Relaxed surfaces of BiNbReO6 (Pc)

Miller indices refer to the conventional cell with roughly a = 5.6 Å, b = 5.6 Å, c = 9.7 Å, beta = 124.2°. A slab's termination, or an adsorbate's site, needn't be the most stable one. Unless it was free, the lattice is the bulk crystal's, which may come from another functional.

A (012) slab (16 Bi, 16 Nb, 96 O and 16 Re atoms), relaxed in r2SCAN with the first 56 atoms held:
144
Lattice="11.1066 0 0 -5.4265 13.7575 0 0 0 27.8779" pbc="T T F"
Nb -0.13 4.514 11.596
Nb 5.424 4.514 11.596
O -2.856 7.942 11.59
O 2.697 7.942 11.59
Bi 0.136 0.875 11.771
Bi 5.69 0.875 11.771
O -4.112 10.476 12.166
O 1.441 10.476 12.166
O 1.375 3.628 12.275
O 6.929 3.628 12.275
O 4.155 3.321 12.362
O 9.708 3.321 12.362
O -1.338 10.293 12.428
O 4.215 10.293 12.428
Bi 2.976 6.153 12.912
Bi 8.53 6.153 12.912
Nb -2.843 9.362 13.043
Nb 2.71 9.362 13.043
O -0.016 12.799 13.031
O 5.537 12.799 13.031
Re 2.631 2.372 13.107
Re 8.184 2.372 13.107
O -0.324 5.79 13.137
O 5.229 5.79 13.137
O 1.036 1.318 13.779
O 6.589 1.318 13.779
O 1.091 8.292 13.892
O 6.644 8.292 13.892
O -1.678 7.907 13.986
O 3.876 7.907 13.986
O 3.804 1.104 14.113
O 9.357 1.104 14.113
O 2.697 3.381 14.841
O 8.251 3.381 14.841
Re -0.082 6.928 14.763
Re 5.471 6.928 14.763
O -3.038 10.403 14.753
O 2.516 10.403 14.753
Nb -0.003 13.71 14.847
Nb 5.55 13.71 14.847
Bi 0.263 10.071 15.022
Bi 5.816 10.071 15.022
O 1.441 5.914 15.417
O 6.995 5.914 15.417
O -4.051 12.824 15.526
O 1.502 12.824 15.526
O -1.272 12.517 15.614
O 4.282 12.517 15.614
O -1.338 5.731 15.679
O 4.215 5.731 15.679
Bi 2.976 1.592 16.163
Bi 8.53 1.592 16.163
Nb 2.71 4.801 16.294
Nb 8.264 4.801 16.294
O -0.016 8.238 16.282
O 5.537 8.238 16.282
Bi -2.623 10.853 6.946
Bi 2.932 10.853 6.946
O -0.671 10.01 7.14
O 4.883 10.011 7.14
O 0.381 3.262 7.426
O 5.931 3.263 7.426
Bi 0.346 5.29 8.284
Bi 5.899 5.291 8.284
O 2.416 5.606 8.315
O 7.968 5.606 8.315
O -2.611 12.319 8.412
O 2.942 12.319 8.412
O 1.263 0.857 8.568
O 6.816 0.858 8.569
Re -0.053 1.997 8.688
Re 5.5 1.997 8.688
Nb -0.164 9.049 8.711
Nb 5.39 9.049 8.711
O 1.424 8.085 8.776
O 6.977 8.085 8.776
O 3.993 1.134 9.039
O 9.547 1.134 9.04
O -1.429 7.789 9.115
O 4.124 7.79 9.115
O -0.208 3.552 9.773
O 5.345 3.552 9.773
Re 2.582 6.822 9.824
Re 8.135 6.821 9.824
Nb -2.788 13.483 9.88
Nb 2.765 13.483 9.88
O -0.184 10.317 9.997
O 5.369 10.317 9.996
O 0.952 5.841 10.472
O 6.505 5.841 10.472
O -4.41 12.791 10.641
O 1.143 12.791 10.641
O -1.815 5.606 10.896
O 3.738 5.606 10.896
O -1.528 12.627 10.878
O 4.025 12.627 10.878
O 2.335 1.203 11.432
O 7.888 1.203 11.432
Re -0.076 11.453 11.56
Re 5.477 11.453 11.56
Re -2.796 11.558 16.335
Re 2.757 11.558 16.335
O -0.311 1.189 16.436
O 5.242 1.189 16.436
O 1.121 10.57 17.049
O 6.674 10.57 17.049
O 1.227 3.449 17.087
O 6.78 3.449 17.087
O -1.578 10.277 17.123
O 3.976 10.277 17.123
O 3.983 3.322 17.173
O 9.536 3.322 17.173
O -2.692 12.683 17.929
O 2.862 12.683 17.929
Re -0.033 2.496 18.077
Re 5.52 2.495 18.076
O 2.702 5.733 18.073
O 8.256 5.733 18.073
Nb -0.208 9.45 18.079
Nb 5.345 9.45 18.079
Bi -0.092 6.012 18.5
Bi 5.461 6.012 18.501
O -1.369 7.858 18.654
O 4.184 7.858 18.654
O 1.363 1.318 18.756
O 6.917 1.318 18.756
O 4.235 1.188 18.922
O 9.789 1.188 18.922
O 1.63 8.886 19.125
O 7.183 8.886 19.125
Nb 2.756 0.164 19.254
Nb 8.309 0.164 19.254
Re 2.365 7.174 19.29
Re 7.918 7.174 19.29
O -0.124 3.484 19.468
O 5.429 3.484 19.468
O -0.69 10.389 19.646
O 4.863 10.389 19.646
Bi -2.65 10.645 20.438
Bi 2.904 10.645 20.438
O -2.63 12.839 20.768
O 2.924 12.839 20.768
O 2.267 6.707 20.899
O 7.821 6.707 20.899

A (012) slab (16 Bi, 16 Nb, 96 O and 16 Re atoms), relaxed in r2SCAN with the first 56 atoms held:
144
Lattice="11.1066 0 0 -5.4265 13.7575 0 0 0 27.6913" pbc="T T F"
Nb -0.13 9.075 11.503
Nb 5.424 9.075 11.503
O -2.856 12.504 11.497
O 2.697 12.504 11.497
Bi 0.136 5.437 11.678
Bi 5.69 5.437 11.678
O 1.315 1.28 12.072
O 6.868 1.28 12.072
O 1.375 8.19 12.182
O 6.929 8.19 12.182
O 4.088 1.097 12.334
O 9.642 1.097 12.334
O -1.399 7.883 12.269
O 4.155 7.883 12.269
Bi -2.577 10.715 12.818
Bi 2.976 10.715 12.818
Nb 2.584 0.166 12.95
Nb 8.137 0.166 12.95
O -0.143 3.603 12.938
O 5.411 3.603 12.938
Re 2.631 6.934 13.014
Re 8.184 6.934 13.014
O -0.324 10.352 13.044
O 5.229 10.352 13.044
O 1.036 5.88 13.686
O 6.589 5.88 13.686
O -4.462 12.854 13.799
O 1.091 12.854 13.799
O -1.678 12.468 13.892
O 3.876 12.468 13.892
O -1.749 5.666 14.02
O 3.804 5.666 14.02
O 2.389 1.207 14.659
O 7.942 1.207 14.659
O -2.856 7.942 14.748
O 2.697 7.942 14.748
Re -0.082 11.49 14.67
Re 5.471 11.49 14.67
Nb -0.13 4.514 14.754
Nb 5.424 4.514 14.754
Bi 0.136 0.875 14.929
Bi 5.69 0.875 14.929
O -4.112 10.476 15.324
O 1.441 10.476 15.324
O 1.375 3.628 15.433
O 6.929 3.628 15.433
O 4.155 3.321 15.52
O 9.708 3.321 15.52
O -1.338 10.293 15.586
O 4.215 10.293 15.586
Bi 2.976 6.153 16.07
Bi 8.53 6.153 16.07
Nb -2.843 9.362 16.201
Nb 2.71 9.362 16.201
O -0.016 12.799 16.189
O 5.537 12.799 16.189
O -0.813 6.896 6.846
O 4.739 6.898 6.847
Bi 1.443 9.007 6.84
Bi 6.997 9.008 6.84
O 4.387 0.794 7.531
O 9.943 0.793 7.53
O 2.556 3.509 8.145
O 8.109 3.509 8.144
Re 0.088 7.085 8.274
Re 5.641 7.085 8.274
O -3.061 10.037 8.366
O 2.492 10.037 8.365
O -4.047 12.568 8.564
O 1.506 12.568 8.564
O 1.43 5.939 8.731
O 6.983 5.939 8.731
Nb -0.164 13.391 8.713
Nb 5.39 13.391 8.713
Bi 2.896 1.67 8.986
Bi 8.451 1.671 8.986
O -1.444 12.185 9.17
O 4.109 12.185 9.17
O -1.304 5.667 9.307
O 4.249 5.667 9.307
Nb 2.721 4.725 9.636
Nb 8.274 4.725 9.636
O -0.169 8.113 9.729
O 5.384 8.113 9.729
Re -3.04 11.221 9.741
Re 2.513 11.221 9.74
O -0.199 0.928 10.012
O 5.353 0.928 10.012
O 3.784 3.106 10.436
O 9.338 3.106 10.436
O 0.965 3.667 10.551
O 6.519 3.667 10.551
O 1.068 10.503 10.649
O 6.621 10.504 10.649
O -1.829 10.12 10.839
O 3.724 10.12 10.839
Re -0.179 2.277 11.433
Re 5.374 2.277 11.433
O 2.382 5.747 11.399
O 7.936 5.747 11.399
Re 2.63 2.362 16.241
Re 8.183 2.362 16.241
O -0.312 5.749 16.341
O 5.241 5.749 16.341
O 3.849 1.081 17.028
O 9.402 1.081 17.028
O 0.995 1.373 16.957
O 6.548 1.373 16.957
O 1.226 8.011 16.994
O 6.779 8.011 16.994
O -1.57 7.882 17.08
O 3.983 7.882 17.08
O 2.735 3.486 17.836
O 8.288 3.487 17.836
Nb 5.218 0.255 17.987
Nb 10.771 0.255 17.987
Re -0.034 7.057 17.984
Re 5.52 7.057 17.984
O -2.85 10.293 17.981
O 2.704 10.293 17.981
Bi -0.09 10.574 18.409
Bi 5.463 10.574 18.408
O -1.367 12.421 18.563
O 4.187 12.421 18.563
O 1.364 5.879 18.661
O 6.918 5.879 18.661
O -1.317 5.748 18.829
O 4.236 5.747 18.829
O -3.925 13.445 19.034
O 1.628 13.444 19.034
Nb 2.755 4.725 19.16
Nb 8.309 4.725 19.16
Re -3.188 11.734 19.198
Re 2.365 11.733 19.198
O -0.123 8.043 19.376
O 5.43 8.043 19.376
O 4.735 1.196 19.552
O 10.288 1.196 19.552
Bi 2.776 1.448 20.344
Bi 8.328 1.448 20.344
O 2.794 3.643 20.675
O 8.347 3.643 20.675
O -3.283 11.266 20.808
O 2.27 11.265 20.808

A (11-2) slab (8 Bi, 8 Nb, 48 O and 8 Re atoms, net moment 2.4 μB), relaxed in r2SCAN with the first 27 atoms held:
72
Lattice="7.8878 0 0 -3.8888 8.9458 0 0 0 28.257" pbc="T T F"
O 0.766 1.927 11.71
Re 2.776 2.099 11.907
O -0.943 6.52 11.928
O 2.513 6.513 11.933
Nb 6.603 2.172 12.025
O 4.704 2.155 12.141
O 2.593 0.256 12.659
O 6.817 0.277 12.725
Bi 1.308 4.791 12.722
O -3.164 7.414 13.39
O 2.454 3.062 13.629
Nb -1.055 7.436 13.591
O -1.017 3.043 13.662
Re 2.749 7.478 13.7
O 0.796 7.6 13.827
O 2.591 5.624 14.43
O -1.287 5.74 14.685
Bi 4.614 1.473 15.007
O 4.676 3.705 15.23
Re -1.202 3.878 15.427
O 2.967 8.298 15.448
Nb 2.625 3.95 15.545
O -1.465 8.291 15.453
O 0.726 3.933 15.661
O 6.503 2.035 16.179
O 2.838 2.055 16.245
Bi -2.67 6.57 16.242
O 6.728 0.917 7.06
O 2.94 1.363 7.225
Bi 4.939 3.387 7.681
Bi 0.634 6.541 7.911
O 0.879 8.654 8.408
O -1.419 4.64 8.485
Re 6.702 0.116 8.565
Nb 2.681 0.333 8.619
O 3.307 4.446 8.573
O 2.853 7.165 8.73
O 0.743 0.175 8.771
O -1.122 7.221 8.941
O 0.847 5.569 9.778
Nb 3.003 5.521 10.041
O 6.508 0.984 10.118
O 2.985 1.285 10.155
Re -1.198 5.527 10.188
O 4.791 5.779 10.426
O -1.162 3.85 11.087
O 2.671 3.958 11.198
Bi -3.175 8.629 11.513
O 4.627 0.257 16.947
Nb 6.646 0.08 17.173
Re 2.627 0.288 17.205
O -1.537 4.827 17.183
O 2.904 4.784 17.25
O 0.658 0.424 17.376
O -1.362 7.372 17.864
Bi 0.659 3.055 18.04
O 2.737 7.368 18.043
O 0.693 5.246 18.715
O 2.693 1.126 18.972
Re 2.819 5.661 19.01
Nb -1.182 5.781 19.092
O 4.657 5.804 19.147
O 6.333 0.939 19.338
O 2.787 3.889 19.923
Re -0.687 2.332 20.152
O -1.358 4.015 20.193
O -0.689 6.964 20.413
Nb 2.41 2.143 20.503
O 2.235 6.541 20.46
Bi 0.955 8.321 20.868
O 0.668 1.914 21.398
O 3.69 1.386 21.526

A (100) slab (12 Bi, 12 Nb, 72 O and 12 Re atoms), relaxed in r2SCAN with the first 36 atoms held:
108
Lattice="9.6542 0 0 0 11.2032 0 0 0 27.5493" pbc="T T F"
Re 1.92 1.426 11.983
Re 6.747 4.175 11.983
Re 1.92 7.028 11.983
Re 6.747 9.777 11.983
O 6.156 0.19 13
O 1.329 5.412 13
O 6.156 5.792 13
O 1.329 11.013 13
O 3.534 1.241 13.161
O 1.017 2.631 13.212
O 5.844 2.97 13.212
O 8.361 4.36 13.161
O 3.534 6.843 13.161
O 1.017 8.233 13.212
O 5.844 8.572 13.212
O 8.361 9.962 13.161
Bi 8.236 0.983 13.413
Bi 3.409 4.619 13.413
Bi 8.236 6.584 13.413
Bi 3.409 10.22 13.413
Nb 5.187 1.554 14.299
Nb 0.36 4.047 14.299
Nb 5.187 7.156 14.299
Nb 0.36 9.649 14.299
O 9.296 0.178 15.22
O 4.468 5.424 15.22
O 9.296 5.78 15.22
O 4.468 11.025 15.22
O 6.948 1.409 15.261
O 2.121 4.192 15.261
O 6.948 7.011 15.261
O 2.121 9.794 15.261
O 4.374 2.669 15.566
O 9.201 2.932 15.566
O 4.374 8.271 15.566
O 9.201 8.534 15.566
Bi 1.093 1.769 7.583
Bi 5.92 3.833 7.583
Bi 1.093 7.371 7.583
Bi 5.92 9.434 7.583
O 8.986 0.297 8.301
O 4.159 5.305 8.301
O 8.986 5.898 8.301
O 4.159 10.906 8.301
Re 4.786 1.573 8.527
O 3.217 2.524 8.479
O 8.045 3.077 8.479
Re 9.613 4.028 8.527
Re 4.786 7.175 8.527
O 3.217 8.126 8.48
O 8.044 8.679 8.48
Re 9.613 9.63 8.527
O 6.413 1.15 9.036
O 1.586 4.452 9.036
O 6.413 6.751 9.036
O 1.585 10.054 9.036
Nb 8.341 1.403 9.927
Nb 3.513 4.199 9.927
Nb 8.341 7.004 9.927
Nb 3.514 9.801 9.927
O 2.933 0.123 10.874
O 0.392 1.387 10.924
O 5.219 4.215 10.924
O 7.76 5.479 10.874
O 2.933 5.724 10.874
O 0.392 6.989 10.923
O 5.22 9.816 10.923
O 7.76 11.08 10.874
O 7.552 2.693 11.136
O 2.725 2.908 11.136
O 7.552 8.295 11.136
O 2.725 8.51 11.136
Re 8.481 1.358 16.638
Re 3.653 4.244 16.638
Re 8.481 6.959 16.638
Re 3.653 9.846 16.638
O 2.912 0.126 17.427
O 7.739 5.476 17.427
O 2.912 5.728 17.427
O 7.739 11.077 17.427
O 0.376 1.203 17.549
O 5.204 4.398 17.549
O 0.376 6.805 17.55
O 5.203 10 17.55
O 7.622 2.546 17.632
O 2.795 3.056 17.632
O 7.622 8.147 17.632
O 2.795 8.657 17.632
Bi 5.208 1.674 18.537
Bi 0.381 3.928 18.537
Bi 5.208 7.276 18.537
Bi 0.381 9.529 18.537
Nb 2.016 1.108 19.039
Nb 6.843 4.494 19.039
Nb 2.016 6.71 19.039
Nb 6.843 10.095 19.039
O 6.309 0.434 19.822
O 0.956 2.403 19.808
O 5.784 3.199 19.808
O 1.482 5.168 19.822
O 6.309 6.036 19.822
O 0.956 8.005 19.808
O 5.783 8.8 19.808
O 1.482 10.769 19.822
O 3.62 1.412 19.854
O 8.447 4.19 19.854
O 3.62 7.013 19.854
O 8.447 9.791 19.854
